Relaxed structures from a DFT study of NH3 adsorbed on Mo(110) precovered with 1.7 PhEt per nm²

They can include metastable forms and reference structures, such as a clean host or a free molecule. Learned potentials proposed many of the starting structures, and made any amorphous part.

A slab (C24H33Mo100N), relaxed in rev-vdW-DF2 with the first 50 atoms held:
158
Lattice="13.6343 0 0 -4.5448 12.8545 0 0 0 25" pbc="T T F"
Mo 0 0 6
Mo 2.727 0 6
Mo 5.454 0 6
Mo 8.181 0 6
Mo 10.907 0 6
Mo -0.909 2.571 6
Mo 1.818 2.571 6
Mo 4.545 2.571 6
Mo 7.272 2.571 6
Mo 9.998 2.571 6
Mo -1.818 5.142 6
Mo 0.909 5.142 6
Mo 3.636 5.142 6
Mo 6.363 5.142 6
Mo 9.089 5.142 6
Mo -2.727 7.713 6
Mo 0 7.713 6
Mo 2.727 7.713 6
Mo 5.454 7.713 6
Mo 8.181 7.713 6
Mo -3.636 10.284 6
Mo -0.909 10.284 6
Mo 1.818 10.284 6
Mo 4.545 10.284 6
Mo 7.272 10.284 6
Mo 0.909 1.286 8.226
Mo 3.636 1.286 8.226
Mo 6.363 1.286 8.226
Mo 9.089 1.286 8.226
Mo 11.816 1.286 8.226
Mo 0 3.856 8.226
Mo 2.727 3.856 8.226
Mo 5.454 3.856 8.226
Mo 8.181 3.856 8.226
Mo 10.907 3.856 8.226
Mo -0.909 6.427 8.226
Mo 1.818 6.427 8.226
Mo 4.545 6.427 8.226
Mo 7.272 6.427 8.226
Mo 9.999 6.427 8.226
Mo -1.818 8.998 8.226
Mo 0.909 8.998 8.226
Mo 3.636 8.998 8.226
Mo 6.363 8.998 8.226
Mo 9.089 8.998 8.226
Mo -2.727 11.569 8.226
Mo 0 11.569 8.226
Mo 2.727 11.569 8.226
Mo 5.454 11.569 8.226
Mo 8.181 11.569 8.226
Mo 0.014 0.003 10.441
Mo 7.281 2.576 10.441
Mo -1.802 5.141 10.435
Mo 3.642 5.141 10.447
Mo 0.016 7.712 10.446
Mo 5.455 7.705 10.431
Mo -0.907 10.263 10.45
Mo 7.283 10.286 10.438
Mo 0.918 12.853 10.441
Mo 8.175 0.016 10.453
Mo 1.795 2.582 10.461
Mo 4.538 2.571 10.466
Mo 9.997 2.553 10.455
Mo 12.704 2.57 10.465
Mo 0.917 5.14 10.469
Mo 6.375 5.14 10.453
Mo 9.108 5.131 10.461
Mo -2.729 7.718 10.478
Mo 2.732 7.709 10.463
Mo 8.165 7.722 10.452
Mo -3.64 10.295 10.46
Mo 1.801 10.284 10.454
Mo 4.544 10.288 10.475
Mo -1.802 12.838 10.469
Mo 6.384 12.849 10.47
Mo 5.469 3.875 12.55
Mo 0.929 1.251 12.575
Mo 3.586 1.304 12.584
Mo 9.108 1.272 12.568
Mo 11.853 1.277 12.601
Mo 8.158 3.846 12.6
Mo 1.843 6.423 12.573
Mo 4.565 6.436 12.578
Mo 7.286 6.414 12.574
Mo 9.965 6.416 12.584
Mo -1.791 8.996 12.569
Mo 0.925 8.985 12.595
Mo 3.644 8.966 12.57
Mo -2.712 11.547 12.585
Mo 5.434 11.578 12.58
Mo 6.365 1.271 12.68
Mo 0.037 3.818 12.741
Mo 2.779 3.865 12.728
Mo 10.887 3.857 12.699
Mo -0.873 6.399 12.682
Mo 6.38 8.993 12.698
Mo 2.767 11.538 12.746
Mo 8.192 11.549 12.696
Mo 0.017 11.577 12.701
Mo 9.131 8.977 12.75
C 4.757 0.431 14.578
C 11.018 5.47 14.589
C 6.519 10.681 14.594
C 12.115 3.268 14.676
H 3.854 1.035 14.834
C 7.564 8.462 14.841
C 1.253 11.062 14.798
C 7.204 0.271 14.888
C 6.034 1.091 14.866
H 7.946 3.618 14.9
C -0.209 3.898 14.908
C 10.871 4.026 14.855
C -0.158 5.347 14.921
C -1.338 6.146 14.862
H 10.122 6.074 14.861
C 8.884 9.068 14.942
C 6.353 9.245 14.874
C 8.973 10.515 14.907
H 5.63 11.303 14.851
C 7.802 11.335 14.876
C 2.571 11.678 14.928
C 0.037 11.851 14.864
H 12.062 2.214 15.008
N 3.005 3.873 15.029
H 1.179 10.02 15.146
H 8.145 0.717 15.232
H 7.481 7.416 15.169
H 6.053 2.076 15.336
H 4 3.964 15.255
H 0.751 5.829 15.299
H -1.337 7.132 15.333
H 4.23 9.158 15.251
H -3.733 10.96 15.268
H 2.528 4.68 15.447
H 9.684 8.509 15.435
H 3.356 11.123 15.445
H 7.817 12.316 15.357
H 2.645 3.014 15.459
H 0.522 3.333 15.492
H -1.992 11.981 15.504
H 5.1 7.661 15.581
H -1.297 10.35 15.627
C 5.172 8.759 15.684
H 9.899 2.389 15.81
C 8.467 3.999 15.811
H 8.4 5.097 15.799
C -1.079 11.422 15.787
C 9.898 3.493 15.887
H 7.873 3.634 16.665
H 10.304 3.732 16.893
C 5.269 9.153 17.164
H 5.313 10.247 17.281
C -0.753 11.684 17.264
H -0.549 12.752 17.438
H 6.179 8.732 17.621
H 0.14 11.12 17.574
H 4.399 8.785 17.729
H -1.589 11.385 17.914

A slab (C24H33Mo100N), relaxed in rev-vdW-DF2 with the first 50 atoms held:
158
Lattice="13.6343 0 0 -4.5448 12.8545 0 0 0 25" pbc="T T F"
Mo 0 0 6
Mo 2.727 0 6
Mo 5.454 0 6
Mo 8.181 0 6
Mo 10.907 0 6
Mo -0.909 2.571 6
Mo 1.818 2.571 6
Mo 4.545 2.571 6
Mo 7.272 2.571 6
Mo 9.998 2.571 6
Mo -1.818 5.142 6
Mo 0.909 5.142 6
Mo 3.636 5.142 6
Mo 6.363 5.142 6
Mo 9.089 5.142 6
Mo -2.727 7.713 6
Mo 0 7.713 6
Mo 2.727 7.713 6
Mo 5.454 7.713 6
Mo 8.181 7.713 6
Mo -3.636 10.284 6
Mo -0.909 10.284 6
Mo 1.818 10.284 6
Mo 4.545 10.284 6
Mo 7.272 10.284 6
Mo 0.909 1.286 8.226
Mo 3.636 1.286 8.226
Mo 6.363 1.286 8.226
Mo 9.089 1.286 8.226
Mo 11.816 1.286 8.226
Mo 0 3.856 8.226
Mo 2.727 3.856 8.226
Mo 5.454 3.856 8.226
Mo 8.181 3.856 8.226
Mo 10.907 3.856 8.226
Mo -0.909 6.427 8.226
Mo 1.818 6.427 8.226
Mo 4.545 6.427 8.226
Mo 7.272 6.427 8.226
Mo 9.999 6.427 8.226
Mo -1.818 8.998 8.226
Mo 0.909 8.998 8.226
Mo 3.636 8.998 8.226
Mo 6.363 8.998 8.226
Mo 9.089 8.998 8.226
Mo -2.727 11.569 8.226
Mo 0 11.569 8.226
Mo 2.727 11.569 8.226
Mo 5.454 11.569 8.226
Mo 8.181 11.569 8.226
Mo 2.722 0.009 10.428
Mo 8.194 0.011 10.438
Mo 4.538 2.563 10.441
Mo 9.992 2.555 10.438
Mo -1.807 5.141 10.438
Mo 6.368 5.151 10.441
Mo 0.01 7.705 10.432
Mo 8.171 7.715 10.428
Mo -3.637 10.284 10.438
Mo 1.822 10.274 10.438
Mo 1.792 2.579 10.473
Mo 7.251 2.586 10.469
Mo 12.702 2.572 10.461
Mo 3.66 5.125 10.458
Mo 9.1 5.139 10.463
Mo 0.907 5.16 10.467
Mo -2.72 7.71 10.473
Mo 2.71 7.708 10.467
Mo 5.438 7.734 10.473
Mo -0.904 10.278 10.473
Mo 4.536 10.306 10.461
Mo 7.285 10.269 10.455
Mo -4.526 12.847 10.455
Mo 0.915 12.846 10.463
Mo 6.392 12.834 10.489
Mo 0.909 1.274 12.575
Mo 3.644 1.274 12.586
Mo 6.346 1.298 12.57
Mo 9.067 1.302 12.561
Mo 11.81 1.296 12.589
Mo 2.765 3.828 12.571
Mo 8.164 3.869 12.57
Mo 1.86 6.397 12.58
Mo 4.584 6.4 12.571
Mo 7.285 6.423 12.586
Mo 9.941 6.434 12.577
Mo -1.787 8.977 12.565
Mo 6.374 9.001 12.575
Mo -0.025 11.621 12.576
Mo 5.442 11.571 12.589
Mo 0.04 3.842 12.748
Mo 5.449 3.86 12.75
Mo 10.905 3.857 12.688
Mo -0.91 6.402 12.685
Mo 0.932 9.007 12.684
Mo 3.663 8.966 12.748
Mo 9.098 9.008 12.693
Mo -2.733 11.558 12.693
Mo 2.726 11.571 12.688
Mo 8.163 11.582 12.774
C 11.081 5.561 14.587
C -2.947 9.798 14.643
C 1.177 10.838 14.586
C 12.084 3.325 14.811
H 10.193 6.182 14.847
C 8.226 10.015 14.819
C 3.621 10.638 14.811
H 0.296 11.468 14.847
C -3.974 12.045 14.818
C -0.221 3.912 14.932
C 10.886 4.129 14.864
C -0.107 5.353 14.91
C -1.261 6.198 14.871
C 2.19 8.601 14.909
H -2.068 9.177 14.901
C 3.51 9.189 14.932
C 9.391 9.171 14.876
C 1.009 9.408 14.871
C -2.789 11.229 14.876
C 2.463 11.499 14.864
C 8.308 11.479 14.937
H 11.989 2.284 15.149
N 5.513 3.816 15.052
H 4.57 11.075 15.149
H 0.672 0.231 15.16
H 7.279 9.573 15.162
H 6.262 0.599 15.331
H 8.795 4.177 15.334
H 0.838 5.774 15.268
H 2.109 7.57 15.267
H 0.575 3.33 15.402
H 6.302 3.252 15.386
H 4.644 3.411 15.414
H 5.616 4.77 15.412
H -1.233 7.163 15.381
H 9.326 8.203 15.375
H 4.325 8.633 15.401
H 0.109 9.059 15.381
H -1.898 11.614 15.374
H 8.013 0.41 15.549
H 9.56 2.592 15.553
H 11.877 0.388 15.682
C 9.715 3.677 15.705
H 6.322 11.805 15.689
C 2.498 12.755 15.703
C 7.347 12.159 15.892
C 9.906 3.981 17.198
C 2.277 12.476 17.196
H 10.032 5.062 17.367
C 7.704 11.916 17.364
H 1.302 11.994 17.368
H 10.802 3.474 17.587
H 7.694 10.841 17.598
H 3.057 11.805 17.587
H 8.71 12.299 17.593
H 6.85 0.553 17.783
H 9.04 3.643 17.787
H 6.988 12.419 18.033

A slab (C24H33Mo100N), relaxed in rev-vdW-DF2 with the first 50 atoms held:
158
Lattice="13.6343 0 0 -4.5448 12.8545 0 0 0 25" pbc="T T F"
Mo 0 0 6
Mo 2.727 0 6
Mo 5.454 0 6
Mo 8.181 0 6
Mo 10.907 0 6
Mo -0.909 2.571 6
Mo 1.818 2.571 6
Mo 4.545 2.571 6
Mo 7.272 2.571 6
Mo 9.998 2.571 6
Mo -1.818 5.142 6
Mo 0.909 5.142 6
Mo 3.636 5.142 6
Mo 6.363 5.142 6
Mo 9.089 5.142 6
Mo -2.727 7.713 6
Mo 0 7.713 6
Mo 2.727 7.713 6
Mo 5.454 7.713 6
Mo 8.181 7.713 6
Mo -3.636 10.284 6
Mo -0.909 10.284 6
Mo 1.818 10.284 6
Mo 4.545 10.284 6
Mo 7.272 10.284 6
Mo 0.909 1.286 8.226
Mo 3.636 1.286 8.226
Mo 6.363 1.286 8.226
Mo 9.089 1.286 8.226
Mo 11.816 1.286 8.226
Mo 0 3.856 8.226
Mo 2.727 3.856 8.226
Mo 5.454 3.856 8.226
Mo 8.181 3.856 8.226
Mo 10.907 3.856 8.226
Mo -0.909 6.427 8.226
Mo 1.818 6.427 8.226
Mo 4.545 6.427 8.226
Mo 7.272 6.427 8.226
Mo 9.999 6.427 8.226
Mo -1.818 8.998 8.226
Mo 0.909 8.998 8.226
Mo 3.636 8.998 8.226
Mo 6.363 8.998 8.226
Mo 9.089 8.998 8.226
Mo -2.727 11.569 8.226
Mo 0 11.569 8.226
Mo 2.727 11.569 8.226
Mo 5.454 11.569 8.226
Mo 8.181 11.569 8.226
Mo 5.465 0.003 10.443
Mo 1.824 2.568 10.446
Mo 10.004 2.562 10.436
Mo -1.8 5.145 10.447
Mo 3.639 5.136 10.426
Mo 5.463 7.716 10.438
Mo 10.905 7.697 10.446
Mo -0.903 10.277 10.441
Mo 7.286 10.284 10.437
Mo 13.614 0.01 10.451
Mo -0.912 2.586 10.46
Mo 4.568 2.559 10.464
Mo 7.292 2.56 10.465
Mo 0.918 5.135 10.464
Mo 6.347 5.147 10.454
Mo 9.089 5.144 10.478
Mo -0.016 7.712 10.46
Mo 2.722 7.715 10.476
Mo 8.176 7.723 10.462
Mo -3.621 10.267 10.469
Mo 1.809 10.302 10.45
Mo 4.564 10.281 10.468
Mo -1.809 12.842 10.459
Mo 3.622 12.848 10.466
Mo 6.343 12.853 10.459
Mo 0.955 1.273 12.603
Mo 3.605 1.292 12.56
Mo 0.028 3.823 12.597
Mo 2.74 3.844 12.585
Mo 5.464 3.855 12.566
Mo 8.171 3.876 12.584
Mo -0.888 6.418 12.578
Mo 1.829 6.387 12.576
Mo 10.021 6.437 12.57
Mo 3.607 9.016 12.579
Mo 9.102 8.982 12.587
Mo 8.198 11.54 12.571
Mo -2.776 11.606 12.602
Mo 2.743 11.561 12.579
Mo 5.48 11.555 12.581
Mo 11.865 1.247 12.718
Mo 6.364 1.272 12.688
Mo 9.113 1.289 12.711
Mo 10.937 3.845 12.679
Mo 4.556 6.422 12.688
Mo -1.809 9.008 12.703
Mo 6.368 8.974 12.694
Mo 0 11.547 12.676
Mo 7.306 6.407 12.756
Mo 0.946 8.97 12.752
C 9.413 3.082 14.582
C 4.684 8.125 14.586
C -1.602 10.749 14.563
C 11.866 2.92 14.804
C 5.713 5.902 14.838
C -0.585 8.52 14.824
H 3.796 8.753 14.835
H -2.49 11.38 14.824
C 10.474 0.855 14.862
C 11.783 1.468 14.907
C 9.272 1.645 14.87
H 8.519 3.694 14.855
C 10.694 3.76 14.854
C 7.036 6.501 14.949
C 4.505 6.691 14.864
C 7.133 7.947 14.919
C 5.967 8.772 14.877
C 0.739 9.121 14.933
C -1.792 9.32 14.867
C 0.843 10.569 14.874
C -0.322 11.401 14.855
N 6.017 1.483 14.973
H 5.041 1.761 15.132
H -0.819 3.372 15.133
H 5.622 4.857 15.168
H 9.993 5.761 15.206
H 2.377 6.609 15.206
H -0.665 7.483 15.181
H 1.795 10.999 15.215
H 5.857 12.674 15.214
H 8.063 8.388 15.284
H 5.987 9.759 15.343
H 12.608 0.925 15.374
H 6.612 2.215 15.374
H -0.333 12.364 15.368
H 6.191 0.607 15.479
H 8.434 1.273 15.46
H 7.821 5.941 15.462
H 1.521 8.566 15.455
H 9.814 9.511 15.492
H 3.238 5.111 15.559
H -1.924 5.505 15.553
H 10.461 7.863 15.637
C 10.713 5.04 15.653
C 3.312 6.209 15.656
C -2.926 8.927 15.785
C 10.374 4.834 17.136
C 3.38 6.61 17.136
H 9.369 4.402 17.257
H 3.418 7.705 17.25
C -2.602 9.191 17.263
H -2.372 10.254 17.432
H 11.094 4.147 17.608
H 4.284 6.196 17.61
H -1.727 8.603 17.583
H 10.401 5.789 17.684
H 2.502 6.239 17.687
H 10.183 8.92 17.909

A slab (C24H33Mo100N), relaxed in rev-vdW-DF2 with the first 50 atoms held:
158
Lattice="13.6343 0 0 -4.5448 12.8545 0 0 0 25" pbc="T T F"
Mo 0 0 6
Mo 2.727 0 6
Mo 5.454 0 6
Mo 8.181 0 6
Mo 10.907 0 6
Mo -0.909 2.571 6
Mo 1.818 2.571 6
Mo 4.545 2.571 6
Mo 7.272 2.571 6
Mo 9.998 2.571 6
Mo -1.818 5.142 6
Mo 0.909 5.142 6
Mo 3.636 5.142 6
Mo 6.363 5.142 6
Mo 9.089 5.142 6
Mo -2.727 7.713 6
Mo 0 7.713 6
Mo 2.727 7.713 6
Mo 5.454 7.713 6
Mo 8.181 7.713 6
Mo -3.636 10.284 6
Mo -0.909 10.284 6
Mo 1.818 10.284 6
Mo 4.545 10.284 6
Mo 7.272 10.284 6
Mo 0.909 1.286 8.226
Mo 3.636 1.286 8.226
Mo 6.363 1.286 8.226
Mo 9.089 1.286 8.226
Mo 11.816 1.286 8.226
Mo 0 3.856 8.226
Mo 2.727 3.856 8.226
Mo 5.454 3.856 8.226
Mo 8.181 3.856 8.226
Mo 10.907 3.856 8.226
Mo -0.909 6.427 8.226
Mo 1.818 6.427 8.226
Mo 4.545 6.427 8.226
Mo 7.272 6.427 8.226
Mo 9.999 6.427 8.226
Mo -1.818 8.998 8.226
Mo 0.909 8.998 8.226
Mo 3.636 8.998 8.226
Mo 6.363 8.998 8.226
Mo 9.089 8.998 8.226
Mo -2.727 11.569 8.226
Mo 0 11.569 8.226
Mo 2.727 11.569 8.226
Mo 5.454 11.569 8.226
Mo 8.181 11.569 8.226
Mo 2.715 0.015 10.445
Mo 8.195 0.006 10.444
Mo 1.827 2.574 10.44
Mo 7.26 2.562 10.446
Mo 3.644 5.149 10.444
Mo 9.089 5.15 10.443
Mo -2.722 7.723 10.448
Mo -0.001 7.701 10.434
Mo 1.827 10.286 10.437
Mo 7.268 10.271 10.438
Mo -4.54 12.848 10.442
Mo 5.466 0 10.459
Mo -0.894 2.556 10.454
Mo 4.527 2.582 10.476
Mo 9.984 2.582 10.457
Mo 0.932 5.125 10.467
Mo 6.375 5.131 10.452
Mo 11.812 5.148 10.463
Mo 2.713 7.723 10.454
Mo 5.457 7.715 10.475
Mo 8.204 7.708 10.468
Mo -0.917 10.286 10.476
Mo 4.537 10.295 10.455
Mo 9.974 10.283 10.47
Mo 6.373 12.841 10.473
Mo 3.654 1.273 12.574
Mo 6.36 1.285 12.572
Mo 9.084 1.272 12.583
Mo 11.76 1.318 12.6
Mo 10.97 3.822 12.61
Mo -0.01 3.863 12.572
Mo 5.438 3.877 12.581
Mo -0.892 6.418 12.567
Mo 1.847 6.422 12.575
Mo 4.553 6.429 12.57
Mo -1.814 8.962 12.571
Mo 6.365 9.015 12.559
Mo 9.087 8.997 12.588
Mo 5.46 11.548 12.583
Mo -0.033 11.588 12.582
Mo 0.915 1.263 12.675
Mo 2.724 3.859 12.712
Mo 8.179 3.863 12.675
Mo 9.989 6.411 12.697
Mo 0.92 8.993 12.677
Mo 2.732 11.548 12.684
Mo 8.182 11.586 12.708
Mo 7.257 6.441 12.759
Mo 3.655 8.987 12.765
Mo -2.7 11.542 12.751
C 12.927 0.46 14.576
C 9.77 4.592 14.579
C 1.007 10.674 14.585
H 12.037 1.087 14.834
C 8.486 3.919 14.85
H 10.667 3.971 14.832
C 7.325 4.778 14.832
C 2.052 8.457 14.837
C 9.41 11.093 14.834
H 0.115 11.296 14.833
C 1.742 0.288 14.876
C 0.574 1.115 14.857
C 9.933 6.015 14.886
C 8.753 6.819 14.933
C 0.839 9.239 14.857
C 3.456 10.514 14.931
C 2.287 11.333 14.868
C -2.899 11.693 14.935
C 8.201 11.885 14.877
N 2.692 3.921 15.015
C 7.434 6.227 14.953
C 3.368 9.07 14.956
H -1.3 9.133 15.139
H 2.692 0.719 15.216
H 9.206 1.923 15.221
H 6.376 4.332 15.165
H 1.97 7.409 15.159
H 9.332 10.058 15.194
H 0.571 2.091 15.345
H 1.787 4.288 15.334
H 3.428 4.567 15.319
H 10.857 6.373 15.344
H 8.84 7.849 15.294
H 4.381 10.961 15.299
H 2.294 12.321 15.334
H 6.621 6.778 15.432
H 4.17 8.506 15.437
H 6.149 12.009 15.441
H 7.477 2.162 15.545
H 2.857 3.009 15.455
H -0.424 7.639 15.506
H -2.12 11.144 15.466
C -0.371 8.738 15.612
H 6.852 10.386 15.617
C 8.469 2.638 15.653
C 7.056 11.463 15.766
C 8.795 2.859 17.136
C -0.355 9.129 17.097
H -0.329 10.223 17.219
C 7.326 11.755 17.249
H 9.796 3.302 17.258
H 7.503 12.83 17.41
H 8.067 3.544 17.598
H -1.248 8.749 17.616
H 0.535 8.716 17.596
H 8.216 11.211 17.601
H 8.773 1.909 17.691
H 6.471 11.454 17.874

A slab (C24H30Mo100), relaxed in rev-vdW-DF2 with the first 50 atoms held:
154
Lattice="13.6343 0 0 -4.5448 12.8545 0 0 0 25" pbc="T T F"
Mo 0 0 6
Mo 2.727 0 6
Mo 5.454 0 6
Mo 8.181 0 6
Mo 10.907 0 6
Mo -0.909 2.571 6
Mo 1.818 2.571 6
Mo 4.545 2.571 6
Mo 7.272 2.571 6
Mo 9.998 2.571 6
Mo -1.818 5.142 6
Mo 0.909 5.142 6
Mo 3.636 5.142 6
Mo 6.363 5.142 6
Mo 9.089 5.142 6
Mo -2.727 7.713 6
Mo 0 7.713 6
Mo 2.727 7.713 6
Mo 5.454 7.713 6
Mo 8.181 7.713 6
Mo -3.636 10.284 6
Mo -0.909 10.284 6
Mo 1.818 10.284 6
Mo 4.545 10.284 6
Mo 7.272 10.284 6
Mo 0.909 1.286 8.226
Mo 3.636 1.286 8.226
Mo 6.363 1.286 8.226
Mo 9.089 1.286 8.226
Mo 11.816 1.286 8.226
Mo 0 3.856 8.226
Mo 2.727 3.856 8.226
Mo 5.454 3.856 8.226
Mo 8.181 3.856 8.226
Mo 10.907 3.856 8.226
Mo -0.909 6.427 8.226
Mo 1.818 6.427 8.226
Mo 4.545 6.427 8.226
Mo 7.272 6.427 8.226
Mo 9.999 6.427 8.226
Mo -1.818 8.998 8.226
Mo 0.909 8.998 8.226
Mo 3.636 8.998 8.226
Mo 6.363 8.998 8.226
Mo 9.089 8.998 8.226
Mo -2.727 11.569 8.226
Mo 0 11.569 8.226
Mo 2.727 11.569 8.226
Mo 5.454 11.569 8.226
Mo 8.181 11.569 8.226
Mo 2.716 0.017 10.448
Mo 8.196 0.005 10.445
Mo 1.827 2.575 10.444
Mo 7.262 2.562 10.449
Mo 9.086 5.152 10.442
Mo -2.722 7.724 10.448
Mo 0 7.703 10.438
Mo 1.829 10.284 10.436
Mo 7.269 10.273 10.439
Mo -4.54 12.848 10.443
Mo -0.895 2.558 10.454
Mo 4.544 2.571 10.469
Mo 9.986 2.582 10.458
Mo 0.915 5.138 10.46
Mo 3.639 5.142 10.453
Mo 6.373 5.129 10.452
Mo 11.811 5.146 10.466
Mo 2.712 7.72 10.456
Mo 5.457 7.714 10.476
Mo 8.203 7.709 10.466
Mo -0.917 10.288 10.476
Mo 4.538 10.295 10.455
Mo 9.976 10.283 10.469
Mo 6.374 12.841 10.473
Mo 0.92 12.853 10.463
Mo 3.651 1.285 12.591
Mo 6.362 1.282 12.573
Mo 9.086 1.272 12.582
Mo 11.768 1.326 12.6
Mo 10.969 3.82 12.605
Mo 0.01 3.869 12.588
Mo 2.722 3.86 12.591
Mo 5.437 3.865 12.598
Mo -0.897 6.421 12.566
Mo 1.84 6.415 12.595
Mo 4.539 6.409 12.571
Mo -1.816 8.965 12.571
Mo 6.365 9.014 12.559
Mo 9.085 8.998 12.588
Mo -0.032 11.585 12.58
Mo 5.466 11.551 12.584
Mo 0.919 1.274 12.679
Mo 8.178 3.866 12.673
Mo 9.984 6.413 12.692
Mo 0.923 8.992 12.676
Mo 2.736 11.544 12.681
Mo 8.189 11.588 12.704
Mo 7.253 6.444 12.758
Mo 3.66 8.985 12.763
Mo -2.7 11.544 12.751
C 12.958 0.508 14.582
C 9.752 4.579 14.578
C 1.009 10.657 14.586
H 12.072 1.142 14.837
C 8.466 3.912 14.848
H 10.646 3.955 14.832
C 7.306 4.774 14.83
C 2.056 8.439 14.833
C 9.422 11.132 14.849
H 0.117 11.278 14.837
C 1.771 0.317 14.876
C 0.608 1.148 14.866
C 9.921 6.003 14.88
C 7.422 6.222 14.949
C 8.744 6.811 14.931
C 0.844 9.222 14.857
C 3.458 10.5 14.93
C 2.289 11.319 14.865
C -2.884 11.723 14.937
C 8.219 11.932 14.874
C 3.371 9.056 14.952
H -1.298 9.114 15.13
H 2.719 0.757 15.208
H 9.174 1.907 15.197
H 6.354 4.336 15.164
H 1.979 7.391 15.157
H 9.335 10.1 15.214
H 0.642 2.145 15.31
H 10.845 6.355 15.344
H 8.834 7.84 15.293
H 4.383 10.947 15.3
H 2.294 12.304 15.337
H 6.609 6.775 15.425
H 4.173 8.489 15.43
H 6.158 12.058 15.412
H 7.447 2.156 15.533
H -0.42 7.621 15.5
H -2.104 11.165 15.459
C 8.443 2.623 15.639
C -0.369 8.72 15.606
H 6.865 10.441 15.621
C 7.064 11.52 15.757
C 8.779 2.828 17.123
C -0.358 9.11 17.091
H 9.784 3.262 17.243
H -0.332 10.203 17.214
C 7.312 11.836 17.238
H 12.027 0.059 17.386
H 8.058 3.513 17.595
H -1.252 8.729 17.606
H 0.53 8.695 17.592
H 8.199 11.302 17.611
H 8.753 1.873 17.668
H 6.45 11.539 17.855
